Relaxed surfaces of TiRhSi (Pnma)

Miller indices refer to the conventional cell with roughly a = 6.2 Å, b = 3.8 Å, c = 7.2 Å. A slab's termination, or an adsorbate's site, needn't be the most stable one. Unless it was free, the lattice is the bulk crystal's, which may come from another functional.

A (101) slab (12 Rh, 12 Si and 12 Ti atoms), relaxed in r2SCAN:
36
Lattice="3.804 0 0 0 9.5562 0 0 0 27.4821" pbc="T T F"
Si 0.951 7.243 7.257
Ti 2.853 9.067 7.606
Ti 0.951 4.56 7.864
Rh 2.853 2.496 8.058
Si 0.951 1.175 8.4
Rh 2.853 6.521 8.503
Rh 0.951 8.48 9.364
Si 2.853 4.351 9.621
Rh 0.951 2.952 10.052
Ti 2.853 0.906 10.409
Ti 0.951 5.885 10.642
Si 2.853 7.81 10.656
Si 0.951 1.744 12.098
Ti 2.853 3.69 12.151
Ti 0.951 8.647 12.328
Rh 2.853 6.558 12.71
Si 0.951 5.225 13.24
Rh 2.853 1.077 13.337
Rh 0.951 3.021 14.145
Si 2.853 8.429 14.242
Rh 0.951 7.096 14.772
Ti 2.853 5.007 15.155
Ti 0.951 0.408 15.331
Si 2.853 2.354 15.384
Si 0.951 5.844 16.826
Ti 2.853 7.769 16.84
Ti 0.951 3.192 17.073
Rh 2.853 1.145 17.43
Si 0.951 9.303 17.861
Rh 2.853 5.174 18.118
Rh 0.951 7.133 18.979
Si 2.853 2.923 19.082
Rh 0.951 1.602 19.424
Ti 2.853 9.094 19.618
Ti 0.951 4.587 19.876
Si 2.853 6.411 20.225

A (210) slab (20 Rh, 20 Si and 20 Ti atoms), relaxed in r2SCAN:
60
Lattice="7.2223 0 0 0 9.851 0 0 0 25.758" pbc="T T F"
Si 0.832 0.336 7.351
Si 2.779 5.261 7.351
Ti 2.234 2.695 7.753
Ti 1.377 7.62 7.753
Rh 0.547 4.825 8.025
Rh 3.064 9.751 8.025
Rh 6.796 2.128 8.212
Rh 4.038 7.053 8.212
Si 4.515 1.7 8.597
Ti 4.99 4.33 8.582
Si 6.319 6.626 8.597
Ti 5.844 9.256 8.582
Si 0.789 3.269 9.841
Si 2.822 8.194 9.841
Ti 1.34 0.614 9.978
Ti 2.271 5.539 9.978
Rh 3.12 2.805 10.297
Rh 0.492 7.731 10.297
Rh 4.126 0.183 10.565
Rh 6.708 5.109 10.565
Ti 5.852 2.276 10.94
Ti 4.982 7.202 10.94
Si 4.47 4.571 11.18
Si 6.363 9.496 11.18
Si 2.745 1.284 12.178
Si 0.866 6.21 12.178
Ti 1.308 3.577 12.37
Ti 2.303 8.502 12.37
Rh 0.467 0.82 12.747
Rh 3.144 5.745 12.747
Rh 4.078 3.068 13.011
Rh 6.755 7.994 13.011
Ti 4.919 0.312 13.388
Ti 5.914 5.237 13.388
Si 6.356 2.604 13.58
Si 4.477 7.529 13.58
Si 2.752 4.243 14.578
Si 0.859 9.169 14.578
Ti 2.241 1.612 14.818
Ti 1.371 6.538 14.818
Rh 0.514 3.705 15.193
Rh 3.097 8.631 15.193
Rh 6.731 1.083 15.461
Rh 4.103 6.008 15.461
Ti 4.951 3.275 15.78
Ti 5.883 8.2 15.78
Si 4.4 0.619 15.917
Si 6.433 5.545 15.917
Si 0.904 2.188 17.161
Ti 2.232 4.484 17.176
Si 2.708 7.114 17.161
Ti 1.379 9.409 17.176
Rh 3.185 1.76 17.546
Rh 0.426 6.686 17.546
Rh 6.676 3.988 17.733
Rh 4.158 8.914 17.733
Ti 5.845 1.193 18.005
Ti 4.988 6.119 18.005
Si 4.443 3.552 18.407
Si 6.39 8.478 18.407

A (112) slab (20 Rh, 20 Si and 20 Ti atoms), relaxed in r2SCAN:
60
Lattice="7.3233 0 0 -3.3713 9.7173 0 0 0 25.6785" pbc="T T F"
Si 2.244 2.216 7.443
Si -0.581 4.641 7.386
Rh 0.782 6.642 7.604
Ti 4.282 3.893 7.869
Rh 1.513 0.101 7.995
Ti 2.838 8.754 8.021
Rh 4.32 1.227 8.112
Ti -0.379 2.175 8.347
Si 3.03 6.134 8.394
Si 0.221 8.72 8.435
Rh 1.546 4.169 8.489
Ti -1.787 6.811 8.477
Rh -0.985 4.528 9.789
Si 0.238 0.094 9.927
Si 4.904 2.623 9.971
Ti 2.368 1.776 10.097
Ti 0.949 6.611 10.095
Rh 3.609 7.544 10.363
Rh -1.069 8.655 10.471
Ti 1.634 9.691 10.602
Ti 3.567 4.778 10.688
Si 1.073 3.971 10.858
Rh -0.358 2.059 11.105
Si -1.645 6.434 11.069
Rh 4.338 2.296 12.204
Si 2.909 0.383 12.272
Si 2.208 7.636 12.277
Ti -1.06 4.34 12.589
Ti -3.033 9.313 12.562
Rh 1.666 5.375 12.725
Rh 4.262 6.517 12.953
Ti 1.638 2.58 13.117
Ti -0.335 7.552 13.089
Si 6.39 1.792 13.406
Si 3.72 4.256 13.401
Rh 1.59 9.596 13.474
Rh 2.334 0.116 14.574
Si 0.249 5.458 14.609
Si -2.468 7.921 14.82
Ti 2.361 7.114 14.991
Ti 4.294 2.201 15.077
Rh -0.326 3.237 15.208
Rh 2.319 4.348 15.315
Ti 6.931 0.399 15.582
Ti 4.979 5.281 15.583
Si 1.024 9.269 15.708
Si 1.738 2.081 15.751
Rh -0.41 7.364 15.889
Si 5.707 3.172 17.243
Ti 0.392 5.081 17.201
Rh 4.382 7.723 17.19
Ti 2.355 -0.001 17.331
Si 2.898 5.758 17.284
Rh 4.979 0.947 17.566
Rh 0.463 2.074 17.684
Ti 3.09 3.138 17.658
Ti 1.646 7.999 17.809
Rh 5.146 5.25 18.074
Si 3.684 9.676 18.235
Si -0.814 7.251 18.292

A (100) slab (8 Rh, 8 Si and 8 Ti atoms), relaxed in r2SCAN with the first 9 atoms held:
24
Lattice="3.804 0 0 0 7.2223 0 0 0 26.4166" pbc="T T F"
Rh 0.951 3.144 11.576
Si 2.853 4.48 12.073
Si 0.951 0.869 12.311
Rh 2.853 6.755 12.809
Ti 2.853 2.284 13.608
Ti 0.951 4.939 13.906
Rh 0.951 0.467 14.705
Si 2.853 6.353 15.202
Si 0.951 2.742 15.44
Ti 2.853 1.771 7.636
Ti 0.951 4.949 8.042
Rh 0.951 0.404 8.474
Si 2.853 6.401 8.966
Si 0.951 2.649 9.209
Rh 2.853 4.055 9.55
Ti 2.853 1.306 10.527
Ti 0.951 5.925 10.815
Rh 2.853 4.098 15.895
Ti 2.853 1.352 16.859
Ti 0.951 5.892 17.079
Rh 0.951 3.144 17.755
Si 2.853 4.407 18.306
Rh 2.853 6.886 18.692
Si 0.951 1.092 18.853

A (013) slab (24 Rh, 24 Si and 24 Ti atoms), relaxed in r2SCAN:
72
Lattice="6.2578 0 0 0 13.5055 0 0 0 25.6796" pbc="T T F"
Si 1.463 1.565 7.468
Si 1.666 8.318 7.468
Ti 2.949 6.015 7.586
Ti 0.18 12.767 7.586
Rh 1.042 3.964 7.767
Si 4.878 4.223 7.807
Rh 2.087 10.717 7.767
Si 4.509 10.976 7.807
Rh 5.354 1.885 7.941
Rh 4.033 8.638 7.941
Ti 6.113 6.506 8.252
Ti 3.274 13.259 8.252
Ti 2.999 2.777 9.286
Ti 0.13 9.53 9.286
Rh 0.93 0.747 9.717
Si 1.659 5.192 9.66
Rh 2.199 7.5 9.717
Si 1.47 11.945 9.66
Rh 4.076 5.342 9.895
Rh 5.311 12.095 9.895
Si 4.805 0.939 9.999
Si 4.581 7.692 9.999
Ti 6.069 3.361 10.147
Ti 3.317 10.114 10.147
Ti 0.131 6.371 11.384
Ti 2.998 13.124 11.384
Si 1.698 1.96 11.595
Si 1.43 8.712 11.595
Rh 2.188 4.251 11.719
Rh 0.941 11.004 11.719
Rh 4.101 2.164 11.929
Rh 5.286 8.917 11.929
Si 4.572 4.491 12.07
Si 4.814 11.244 12.07
Ti 6.111 0.095 12.218
Ti 3.276 6.847 12.218
Ti 0.147 3.12 13.461
Ti 2.982 9.873 13.461
Si 1.443 5.476 13.609
Si 1.686 12.229 13.609
Rh 2.157 1.051 13.751
Rh 0.972 7.803 13.751
Rh 5.317 5.716 13.96
Rh 4.07 12.469 13.96
Si 4.559 1.255 14.084
Si 4.827 8.008 14.084
Ti 3.26 3.596 14.296
Ti 6.126 10.348 14.296
Ti 2.94 6.606 15.533
Ti 0.188 13.359 15.533
Si 1.452 2.275 15.68
Si 1.677 9.028 15.68
Rh 0.947 4.625 15.785
Rh 2.182 11.378 15.785
Rh 5.328 2.468 15.963
Si 4.788 4.775 16.019
Rh 4.059 9.22 15.963
Si 4.599 11.528 16.019
Ti 3.259 0.438 16.394
Ti 6.128 7.19 16.394
Ti 2.984 3.461 17.427
Ti 0.145 10.214 17.427
Rh 0.904 1.329 17.739
Rh 2.225 8.082 17.739
Si 1.749 5.744 17.873
Rh 4.171 6.003 17.912
Si 1.38 12.497 17.873
Rh 5.216 12.755 17.912
Ti 6.078 3.953 18.094
Ti 3.309 10.705 18.094
Si 4.795 1.649 18.212
Si 4.592 8.402 18.212

A (012) slab (16 Rh, 16 Si and 16 Ti atoms), relaxed in r2SCAN:
48
Lattice="6.2578 0 0 0 10.4902 0 0 0 24.4981" pbc="T T F"
Si 1.404 7.95 7.627
Rh 0.854 10.339 7.599
Si 4.752 0.034 7.653
Ti 6.052 2.319 7.733
Rh 5.266 8.283 8.064
Ti 0.27 5.626 8.178
Rh 2.093 3.891 8.665
Ti 3.336 6.517 8.718
Si 4.491 4.152 8.801
Si 1.794 1.528 8.982
Rh 4.125 1.776 9.228
Ti 2.923 9.538 9.287
Rh 0.933 7.645 10
Ti 6.146 10.311 9.965
Si 4.834 7.933 10.314
Si 1.508 5.385 10.395
Ti 0.136 2.998 10.532
Rh 5.325 5.599 10.605
Rh 2.19 1.025 11.268
Ti 3.3 3.641 11.254
Si 4.58 1.311 11.552
Si 1.675 9.217 11.631
Ti 3.017 6.9 11.873
Rh 4.089 9.516 11.899
Rh 0.96 4.84 12.599
Ti 6.146 7.456 12.625
Si 1.451 2.555 12.946
Si 4.804 5.138 12.867
Ti 0.171 0.225 13.244
Rh 5.319 2.841 13.23
Rh 2.196 8.757 13.893
Ti 3.265 0.867 13.967
Si 4.637 8.971 14.103
Si 1.705 6.423 14.185
Ti 3.017 4.045 14.533
Rh 4.062 6.711 14.498
Ti 6.052 4.818 15.212
Rh 0.996 2.09 15.271
Si 4.923 2.337 15.516
Si 1.362 10.204 15.697
Ti 0.207 7.839 15.781
Rh 5.222 10.465 15.833
Ti 3.399 8.73 16.321
Rh 2.137 6.072 16.434
Ti 2.923 1.546 16.766
Si 1.623 3.832 16.845
Rh 3.983 4.017 16.9
Si 4.533 6.406 16.871

A (201) slab (16 Rh, 16 Si and 16 Ti atoms), relaxed in r2SCAN:
48
Lattice="3.804 0 0 0 15.7419 0 0 0 25.4247" pbc="T T F"
Si 0.951 2.068 7.36
Rh 2.853 3.408 7.493
Ti 0.951 5.532 7.915
Si 0.951 8.324 8.142
Ti 0.951 12.337 8.092
Rh 0.951 15.45 8.088
Si 2.853 14.017 8.313
Ti 2.853 10.007 8.862
Rh 2.853 7.118 8.951
Ti 2.853 1.215 9.122
Rh 0.951 3.26 9.529
Si 2.853 4.713 9.496
Rh 2.853 12.534 10.233
Si 0.951 11.041 10.319
Ti 0.951 14.497 10.418
Rh 0.951 8.636 10.507
Ti 0.951 5.845 10.925
Si 0.951 1.485 11.077
Si 2.853 7.658 11.493
Ti 2.853 3.319 11.698
Rh 2.853 0.458 11.97
Ti 2.853 10.249 12.048
Rh 0.951 12.359 12.336
Si 2.853 13.818 12.252
Rh 2.853 5.87 13.089
Si 0.951 4.412 13.173
Ti 0.951 7.98 13.377
Rh 0.951 2.03 13.454
Ti 0.951 14.911 13.726
Si 0.951 10.572 13.931
Si 2.853 1.002 14.348
Ti 2.853 12.385 14.5
Rh 2.853 9.593 14.918
Ti 2.853 3.732 15.007
Si 2.853 7.189 15.105
Rh 0.951 5.696 15.191
Si 0.951 13.517 15.929
Rh 2.853 14.969 15.895
Ti 0.951 1.273 16.303
Rh 0.951 11.112 16.474
Ti 0.951 8.223 16.562
Si 0.951 4.212 17.112
Rh 2.853 2.779 17.337
Ti 2.853 5.893 17.333
Si 2.853 9.906 17.283
Ti 2.853 12.698 17.509
Rh 0.951 14.822 17.931
Si 2.853 0.419 18.065

A (111) slab (16 Rh, 16 Si and 16 Ti atoms), relaxed in r2SCAN with the first 17 atoms held:
48
Lattice="7.3233 0 0 1.976 7.9201 0 0 0 26.444" pbc="T T F"
Rh 6.942 7.625 11.613
Ti 5.016 5.536 11.83
Rh 2.292 4.518 11.997
Rh 7.007 3.402 12.197
Ti 4.283 2.384 12.364
Rh 2.357 0.295 12.58
Si 1.729 2.526 13.166
Si 2.921 6.435 13.278
Ti 6.957 0.845 13.453
Ti 7.69 5.741 13.704
Si 4.403 0.151 13.879
Si 5.594 4.06 13.992
Rh 4.966 6.291 14.577
Ti 3.04 4.202 14.794
Rh 7.639 3.184 14.961
Rh 5.031 2.068 15.161
Ti 2.307 1.05 15.328
Si 4.711 1.012 7.378
Ti 3.438 3.303 7.801
Ti 2.258 0.524 7.974
Si 0.959 2.788 7.972
Si 2.273 6.708 8.105
Rh 6.844 1.003 8.501
Ti 6.877 6.85 8.927
Rh 4.326 5.821 8.973
Rh 1.599 4.748 9.185
Ti 6.22 3.74 9.492
Rh 4.334 1.675 9.656
Si 3.697 3.912 10.256
Si 4.874 7.774 10.336
Ti 1.592 2.131 10.503
Ti 2.344 7.076 10.747
Si 6.404 1.447 10.86
Si 7.563 5.401 11.032
Rh 2.381 6.848 15.592
Si 7.125 1.201 16.069
Ti 7.031 7.522 16.331
Si 8.259 5.084 16.394
Ti 5.671 4.189 16.589
Si 4.597 6.569 16.922
Si 3.638 2.537 17.131
Rh 3.051 4.84 17.422
Ti 1.12 2.72 17.6
Rh 5.803 1.817 17.893
Ti 2.497 7.657 18.023
Rh 6.766 5.915 18.108
Rh 3.163 0.498 18.195
Si 7.313 7.91 19.17

A (110) slab (16 Rh, 16 Si and 16 Ti atoms), relaxed in r2SCAN:
48
Lattice="7.2223 0 0 0 7.3233 0 0 0 27.5474" pbc="T T F"
Ti 1.339 3.767 7.702
Si 0.854 6.219 7.96
Si 6.367 2.523 8.058
Rh 3.929 2.629 8.112
Rh 3.098 5.595 8.515
Ti 5.944 5.04 8.935
Ti 2.26 0.946 9.004
Rh 6.8 0.419 9.229
Si 4.538 7.111 9.665
Si 2.788 3.615 9.811
Rh 0.507 2.968 10.035
Ti 5.052 2.306 10.42
Ti 1.29 5.72 10.611
Rh 4.123 5.072 11.029
Si 0.807 0.919 11.256
Si 6.381 4.405 11.423
Rh 3.138 0.322 11.587
Ti 5.888 6.947 12.054
Ti 2.246 3.045 12.282
Rh 6.741 2.354 12.648
Si 2.738 5.589 12.901
Si 4.455 1.732 12.997
Rh 0.46 4.954 13.31
Ti 4.925 4.3 13.726
Ti 1.314 0.35 13.822
Rh 4.071 7.019 14.237
Si 0.844 2.918 14.551
Si 6.349 6.384 14.647
Rh 3.129 2.296 14.899
Ti 5.857 1.605 15.266
Ti 2.277 5.026 15.494
Rh 6.749 4.328 15.96
Si 2.77 0.245 16.124
Si 4.418 3.731 16.291
Rh 0.512 6.901 16.518
Ti 4.901 6.253 16.936
Ti 1.441 2.343 17.128
Rh 4.118 1.681 17.513
Si 6.399 1.035 17.736
Si 0.927 4.862 17.882
Rh 3.188 4.231 18.318
Ti 5.872 3.704 18.543
Ti 2.332 6.933 18.612
Rh 6.709 6.378 19.032
Rh 0.318 2.02 19.436
Si 2.755 2.127 19.489
Si 4.465 5.754 19.588
Ti 4.95 0.883 19.846

A (102) slab (16 Rh, 16 Si and 16 Ti atoms), relaxed in r2SCAN:
48
Lattice="3.804 0 0 0 14.45 0 0 0 27.0728" pbc="T T F"
Ti 2.853 0.456 7.759
Rh 0.951 13.273 7.808
Rh 2.853 6.54 8.123
Ti 2.853 3.715 8.593
Si 0.951 1.838 8.702
Si 2.853 12.183 8.67
Si 0.951 5.579 8.844
Si 2.853 8.861 8.889
Ti 0.951 10.665 9.465
Rh 0.951 7.848 9.714
Ti 0.951 13.875 10.122
Rh 2.853 1.563 10.253
Rh 0.951 3.702 10.327
Ti 2.853 5.935 10.785
Rh 2.853 12.079 11.106
Ti 2.853 9.211 11.542
Si 2.853 3.498 11.852
Si 0.951 7.319 12.037
Si 2.853 14.343 11.994
Si 0.951 10.981 12.07
Ti 0.951 1.686 12.453
Rh 0.951 13.232 12.89
Ti 0.951 4.86 13.105
Rh 2.853 7.086 13.449
Rh 0.951 9.174 13.623
Ti 2.853 11.4 13.967
Rh 2.853 3.028 14.183
Ti 2.853 0.124 14.62
Si 2.853 5.279 15.003
Si 2.853 8.942 15.036
Si 0.951 1.917 15.078
Si 0.951 12.762 15.221
Ti 0.951 7.049 15.53
Rh 0.951 4.182 15.967
Ti 0.951 10.325 16.288
Rh 2.853 12.558 16.746
Rh 0.951 0.247 16.819
Ti 2.853 2.385 16.951
Rh 2.853 8.412 17.358
Ti 2.853 5.595 17.607
Si 0.951 7.399 18.183
Si 2.853 10.681 18.229
Si 0.951 4.077 18.403
Si 2.853 14.422 18.371
Ti 0.951 12.545 18.48
Rh 0.951 9.72 18.95
Ti 0.951 1.354 19.314
Rh 2.853 2.987 19.265
